Relaxed structures from a DFT study of SiMe3(OH) adsorbed on amorphous HfO2 with 6.7 OH per nm²

They can include metastable forms and reference structures, such as a clean host or a free molecule. Learned potentials proposed many of the starting structures, and made any amorphous part.

A slab (C3H24Hf28O64Si), relaxed in r2SCAN+rVV10 with the first 49 atoms held:
120
Lattice="11.0452 0 0 -0.3012 10.8186 0 0 0 34" pbc="T T F"
H 3.936 6.808 5
O 4.146 7.473 5.655
H 0.503 1.544 6.021
H 2.618 3.776 6.006
O 1.034 0.885 6.479
O 1.971 3.436 6.627
H 6.892 8.544 6.691
O 1.544 9.102 6.869
O 9.528 8.735 7.066
Hf 3.057 7.979 7.209
H 4.377 10.627 7.22
O 2.018 6.307 7.3
O 4.565 9.685 7.311
O 6.901 8.257 7.61
Hf -0.088 9.996 7.559
O 10.165 4.413 7.75
Hf 2.333 1.742 7.914
O 4.261 1.958 7.916
Hf 1.026 4.792 7.981
H 6.879 6.044 7.958
O 9.872 0.572 8.287
O 6.962 5.309 8.578
O 7.571 2.533 8.751
Hf 8.725 8.243 8.782
O 1.72 0.124 8.932
Hf 5.617 9.168 9.042
O 1.548 3.061 9.13
Hf 8.717 4.309 9.109
O 3.958 7.954 9.117
Hf 5.618 2.347 9.356
O 9.403 6.454 9.389
O 10.53 9.066 9.431
O 5.564 0.263 9.567
Hf 8.797 1.012 9.78
O 7.66 9.826 9.836
O 0.983 5.385 9.872
O 5.046 4.194 9.951
O 6.887 7.56 9.973
O 9.74 2.813 10.215
Hf 6.206 5.764 10.69
O 1.466 8.172 10.661
Hf 0.733 10.249 10.7
Hf -0.152 6.857 10.828
Hf 0.517 3.438 10.92
O 7.726 4.499 10.956
O 4.279 2.079 11.061
O 6.846 1.814 11.203
Hf 3.387 7.977 11.179
O 5.192 9.052 11.168
O 9.967 0.165 11.259
O 0.986 1.482 11.341
O 4.172 6.116 11.329
Hf 5.172 0.301 11.635
O 10.295 5.04 11.592
O 2.797 10.176 11.554
Hf 4.014 3.999 11.737
O 9.412 8.101 11.783
Hf 7.385 8.677 11.762
O 2.084 3.873 12.166
O 6.784 6.858 12.49
O 6.691 10.449 12.498
Hf 7.475 3.141 12.618
O 5.75 4.244 12.587
O 0.455 9.909 12.732
O 0.387 6.878 12.912
Hf 10.787 1.068 12.989
O 8.857 1.73 13.241
O -0.08 3.16 13.235
O 3.015 8.109 13.241
O 4.423 0.181 13.525
Hf 10.188 5.163 13.574
Hf 10.15 8.605 13.744
O 8.263 4.689 13.8
H 5.713 4.951 13.831
O 7.979 8.782 13.848
Hf 2.253 10.095 13.753
O 3.167 5.192 14.03
Hf 7.918 0.143 14.141
O 1.573 1.232 14.073
O 6.565 1.887 14.098
Hf 1.843 3.335 14.165
O 3.888 2.865 14.35
Hf 1.91 6.81 14.352
O 9.64 10.54 14.402
Hf 7.372 6.738 14.475
O 9.449 6.856 14.608
O 0.717 5.063 14.82
O 5.781 5.367 14.766
O 0.993 8.612 14.874
Hf 4.949 1.308 15.101
O 6.104 7.992 15.493
H 5.254 7.615 15.741
O 3.118 10.664 15.708
O 6.225 10.68 15.674
Hf 4.178 4.629 15.767
H 6.076 9.694 15.766
H 9.781 3.394 15.87
O 3.016 6.489 16.165
H 8.15 2.931 16.332
O 2.311 3.625 16.268
H 2.502 10.732 16.443
O 5.056 2.797 16.607
H 1.628 4.22 16.598
O 7.66 5.881 16.609
C 9.089 3.345 16.713
H 10.76 6.252 16.76
H 6.723 5.693 16.922
H 2.9 6.942 17.002
H 9.51 2.643 17.439
H 5.497 2.951 17.445
Si 8.766 5.001 17.519
O 5.176 5.31 17.454
C 10.309 6.016 17.723
H 4.951 6.112 17.927
H 10.086 6.953 18.238
H -0.005 5.467 18.326
H 7.058 4.133 19.11
C 7.978 4.716 19.186
H 7.723 5.664 19.666
H 8.665 4.182 19.846

A slab (C3H24Hf28O64Si), relaxed in r2SCAN+rVV10 with the first 49 atoms held:
120
Lattice="11.0452 0 0 -0.3012 10.8186 0 0 0 34" pbc="T T F"
H 3.936 6.808 5
O 4.146 7.473 5.655
H 0.503 1.544 6.021
H 2.618 3.776 6.006
O 1.034 0.885 6.479
O 1.971 3.436 6.627
H 6.892 8.544 6.691
O 1.544 9.102 6.869
O 9.528 8.735 7.066
Hf 3.057 7.979 7.209
H 4.377 10.627 7.22
O 2.018 6.307 7.3
O 4.565 9.685 7.311
O 6.901 8.257 7.61
Hf -0.088 9.996 7.559
O 10.165 4.413 7.75
Hf 2.333 1.742 7.914
O 4.261 1.958 7.916
Hf 1.026 4.792 7.981
H 6.879 6.044 7.958
O 9.872 0.572 8.287
O 6.962 5.309 8.578
O 7.571 2.533 8.751
Hf 8.725 8.243 8.782
O 1.72 0.124 8.932
Hf 5.617 9.168 9.042
O 1.548 3.061 9.13
Hf 8.717 4.309 9.109
O 3.958 7.954 9.117
Hf 5.618 2.347 9.356
O 9.403 6.454 9.389
O 10.53 9.066 9.431
O 5.564 0.263 9.567
Hf 8.797 1.012 9.78
O 7.66 9.826 9.836
O 0.983 5.385 9.872
O 5.046 4.194 9.951
O 6.887 7.56 9.973
O 9.74 2.813 10.215
Hf 6.206 5.764 10.69
O 1.466 8.172 10.661
Hf 0.733 10.249 10.7
Hf -0.152 6.857 10.828
Hf 0.517 3.438 10.92
O 7.726 4.499 10.956
O 4.279 2.079 11.061
O 6.846 1.814 11.203
Hf 3.387 7.977 11.179
O 5.192 9.052 11.168
O 9.967 0.165 11.26
O 0.986 1.483 11.34
O 4.171 6.116 11.33
Hf 5.17 0.302 11.634
O 10.298 5.041 11.599
O 2.798 10.175 11.553
Hf 4.015 3.999 11.74
O 9.412 8.101 11.78
Hf 7.386 8.68 11.755
O 2.084 3.874 12.168
O 6.782 6.858 12.477
O 6.693 10.45 12.491
Hf 7.476 3.141 12.618
O 5.751 4.247 12.591
O 0.457 9.909 12.733
O 0.388 6.879 12.916
Hf 10.791 1.07 12.99
O 8.859 1.733 13.242
O -0.076 3.161 13.24
O 3.011 8.108 13.243
O 4.424 0.175 13.525
Hf 10.187 5.161 13.583
Hf 10.15 8.605 13.739
O 8.263 4.689 13.8
H 5.727 4.94 13.84
O 7.98 8.783 13.841
Hf 2.254 10.095 13.754
O 3.169 5.191 14.039
Hf 7.917 0.144 14.133
O 1.576 1.232 14.075
O 6.563 1.882 14.088
Hf 1.845 3.338 14.17
O 3.89 2.864 14.348
Hf 1.91 6.808 14.36
O 9.64 10.54 14.398
Hf 7.362 6.746 14.456
O 9.443 6.86 14.606
O 0.718 5.065 14.83
O 5.796 5.361 14.776
O 0.991 8.611 14.882
Hf 4.953 1.306 15.099
O 6.053 8.021 15.416
H 5.203 7.637 15.654
H 6.051 9.681 15.715
O 3.12 10.663 15.709
O 6.224 10.671 15.664
Hf 4.19 4.62 15.773
O 3.039 6.489 16.169
O 2.324 3.616 16.272
H 2.5 10.745 16.439
O 5.059 2.785 16.607
H 1.641 4.19 16.636
O 7.668 6.012 16.603
H 9.918 8.536 16.781
H 10.736 5.644 16.897
H 6.777 5.691 16.933
H 2.951 6.961 16.999
H 8.204 8.937 17.033
H 5.548 2.962 17.414
O 5.214 5.279 17.458
C 9.069 8.419 17.458
Si 8.673 6.63 17.803
C 10.225 5.608 17.863
H 4.987 6.075 17.94
H 10.009 4.562 18.097
H 9.327 8.93 18.39
H -0.139 5.992 18.628
C 7.715 6.493 19.398
H 6.861 7.175 19.404
H 7.337 5.481 19.557
H 8.348 6.755 20.25

A slab (C3H24Hf28O64Si), relaxed in r2SCAN+rVV10 with the first 49 atoms held:
120
Lattice="11.0452 0 0 -0.3012 10.8186 0 0 0 34" pbc="T T F"
H 3.936 6.808 5
O 4.146 7.473 5.655
H 0.503 1.544 6.021
H 2.618 3.776 6.006
O 1.034 0.885 6.479
O 1.971 3.436 6.627
H 6.892 8.544 6.691
O 1.544 9.102 6.869
O 9.528 8.735 7.066
Hf 3.057 7.979 7.209
H 4.377 10.627 7.22
O 2.018 6.307 7.3
O 4.565 9.685 7.311
O 6.901 8.257 7.61
Hf -0.088 9.996 7.559
O 10.165 4.413 7.75
Hf 2.333 1.742 7.914
O 4.261 1.958 7.916
Hf 1.026 4.792 7.981
H 6.879 6.044 7.958
O 9.872 0.572 8.287
O 6.962 5.309 8.578
O 7.571 2.533 8.751
Hf 8.725 8.243 8.782
O 1.72 0.124 8.932
Hf 5.617 9.168 9.042
O 1.548 3.061 9.13
Hf 8.717 4.309 9.109
O 3.958 7.954 9.117
Hf 5.618 2.347 9.356
O 9.403 6.454 9.389
O 10.53 9.066 9.431
O 5.564 0.263 9.567
Hf 8.797 1.012 9.78
O 7.66 9.826 9.836
O 0.983 5.385 9.872
O 5.046 4.194 9.951
O 6.887 7.56 9.973
O 9.74 2.813 10.215
Hf 6.206 5.764 10.69
O 1.466 8.172 10.661
Hf 0.733 10.249 10.7
Hf -0.152 6.857 10.828
Hf 0.517 3.438 10.92
O 7.726 4.499 10.956
O 4.279 2.079 11.061
O 6.846 1.814 11.203
Hf 3.387 7.977 11.179
O 5.192 9.052 11.168
O 9.965 0.164 11.259
O 0.984 1.48 11.339
O 4.173 6.116 11.328
Hf 5.17 0.301 11.633
O 10.294 5.039 11.588
O 2.798 10.175 11.554
Hf 4.015 4.002 11.74
O 9.411 8.1 11.784
Hf 7.382 8.675 11.764
O 2.085 3.862 12.163
O 6.782 6.86 12.496
O 6.687 10.449 12.502
Hf 7.476 3.14 12.617
O 5.753 4.244 12.591
O 0.454 9.909 12.731
O 0.39 6.877 12.909
Hf 10.785 1.066 12.986
O 8.854 1.726 13.241
O -0.082 3.157 13.227
O 3.014 8.109 13.242
O 4.422 0.185 13.525
Hf 10.194 5.161 13.568
Hf 10.15 8.605 13.742
O 8.271 4.685 13.801
H 5.728 4.954 13.831
O 7.971 8.777 13.845
Hf 2.252 10.092 13.752
O 3.169 5.189 14.01
Hf 7.917 0.14 14.144
O 1.569 1.231 14.074
O 6.565 1.888 14.106
Hf 1.842 3.329 14.161
O 3.886 2.867 14.35
Hf 1.909 6.811 14.358
O 9.637 10.536 14.4
Hf 7.394 6.733 14.487
O 9.464 6.854 14.609
O 0.722 5.054 14.811
O 5.789 5.375 14.766
O 0.995 8.616 14.868
Hf 4.945 1.311 15.1
Hf 4.173 4.649 15.746
O 6.259 7.969 15.652
O 3.115 10.669 15.708
O 6.229 10.69 15.686
H 9.792 3.277 15.803
H 6.113 9.709 15.83
H 8.142 2.838 16.213
O 2.937 6.426 16.184
O 2.321 3.626 16.264
H 5.672 7.509 16.264
H 2.497 10.736 16.441
O 5.043 2.809 16.615
C 9.081 3.217 16.631
H 1.648 4.238 16.588
O 7.714 5.799 16.6
H 10.796 6.111 16.82
H 6.773 5.697 16.948
H 3.125 7 16.928
H 9.47 2.484 17.343
H 5.661 2.955 17.334
O 5.227 5.496 17.35
Si 8.777 4.854 17.482
C 10.34 5.816 17.765
H 0.019 5.216 18.325
H 4.998 5.518 18.28
H 10.135 6.721 18.342
H 7.051 3.888 19.015
C 7.94 4.514 19.121
H 7.636 5.443 19.608
H 8.624 3.993 19.796

A slab (C3H24Hf28O64Si), relaxed in r2SCAN+rVV10 with the first 49 atoms held:
120
Lattice="11.0452 0 0 -0.3012 10.8186 0 0 0 34" pbc="T T F"
H 3.936 6.808 5
O 4.146 7.473 5.655
H 0.503 1.544 6.021
H 2.618 3.776 6.006
O 1.034 0.885 6.479
O 1.971 3.436 6.627
H 6.892 8.544 6.691
O 1.544 9.102 6.869
O 9.528 8.735 7.066
Hf 3.057 7.979 7.209
H 4.377 10.627 7.22
O 2.018 6.307 7.3
O 4.565 9.685 7.311
O 6.901 8.257 7.61
Hf -0.088 9.996 7.559
O 10.165 4.413 7.75
Hf 2.333 1.742 7.914
O 4.261 1.958 7.916
Hf 1.026 4.792 7.981
H 6.879 6.044 7.958
O 9.872 0.572 8.287
O 6.962 5.309 8.578
O 7.571 2.533 8.751
Hf 8.725 8.243 8.782
O 1.72 0.124 8.932
Hf 5.617 9.168 9.042
O 1.548 3.061 9.13
Hf 8.717 4.309 9.109
O 3.958 7.954 9.117
Hf 5.618 2.347 9.356
O 9.403 6.454 9.389
O 10.53 9.066 9.431
O 5.564 0.263 9.567
Hf 8.797 1.012 9.78
O 7.66 9.826 9.836
O 0.983 5.385 9.872
O 5.046 4.194 9.951
O 6.887 7.56 9.973
O 9.74 2.813 10.215
Hf 6.206 5.764 10.69
O 1.466 8.172 10.661
Hf 0.733 10.249 10.7
Hf -0.152 6.857 10.828
Hf 0.517 3.438 10.92
O 7.726 4.499 10.956
O 4.279 2.079 11.061
O 6.846 1.814 11.203
Hf 3.387 7.977 11.179
O 5.192 9.052 11.168
O 9.965 0.174 11.259
O 0.995 1.489 11.344
O 4.183 6.124 11.345
Hf 5.151 0.296 11.636
O 10.28 5.045 11.6
O 2.79 10.189 11.55
Hf 7.388 8.7 11.742
Hf 4.041 3.963 11.817
O 9.413 8.107 11.795
O 2.075 3.982 12.143
O 6.768 6.892 12.473
O 6.701 10.467 12.48
Hf 7.492 3.138 12.575
O 5.817 4.308 12.593
O 0.45 9.915 12.73
O 0.391 6.876 12.922
Hf 10.784 1.068 12.989
O -0.062 3.161 13.199
O 3.005 8.123 13.246
O 8.861 1.745 13.274
O 4.465 0.084 13.537
Hf 10.238 5.158 13.584
Hf 10.158 8.617 13.753
O 7.939 8.782 13.845
Hf 2.253 10.098 13.764
O 3.873 2.816 13.915
O 8.304 4.655 13.902
H 5.795 4.94 13.882
O 6.54 1.898 14.024
Hf 7.894 0.157 14.141
O 1.553 1.236 14.072
Hf 1.876 3.329 14.106
O 3.222 5.257 14.07
Hf 1.914 6.824 14.374
Hf 7.433 6.751 14.402
O 9.616 10.533 14.389
O 9.475 6.848 14.617
O 0.758 5.028 14.818
O 5.874 5.391 14.806
O 0.987 8.645 14.864
Hf 4.875 1.438 14.991
H 7.956 3.959 15.554
O 6.511 0.005 15.7
O 3.087 10.808 15.701
H 10.538 2.57 15.835
Hf 4.215 4.844 15.838
O 6.695 7.674 15.999
H 6.078 9.924 16.043
O 2.53 3.503 16.164
O 2.88 6.529 16.217
H 2.749 0.139 16.405
O 5.18 3.006 16.401
H 6.144 3.18 16.539
O 7.774 3.682 16.479
H 6.109 7.181 16.597
H 1.825 3.932 16.665
H 9.84 1.275 16.796
C 10.257 2.284 16.854
H 10.372 5.522 16.911
H 3.037 7.041 17.014
H 0.13 2.223 17.445
Si 9.039 3.519 17.547
O 4.96 5.755 17.475
C 9.87 5.165 17.814
H 5.661 5.3 17.95
H 9.146 5.928 18.11
H 10.623 5.098 18.605
H 7.707 1.961 18.922
C 8.248 2.892 19.107
H 7.537 3.617 19.512
H 8.994 2.696 19.88
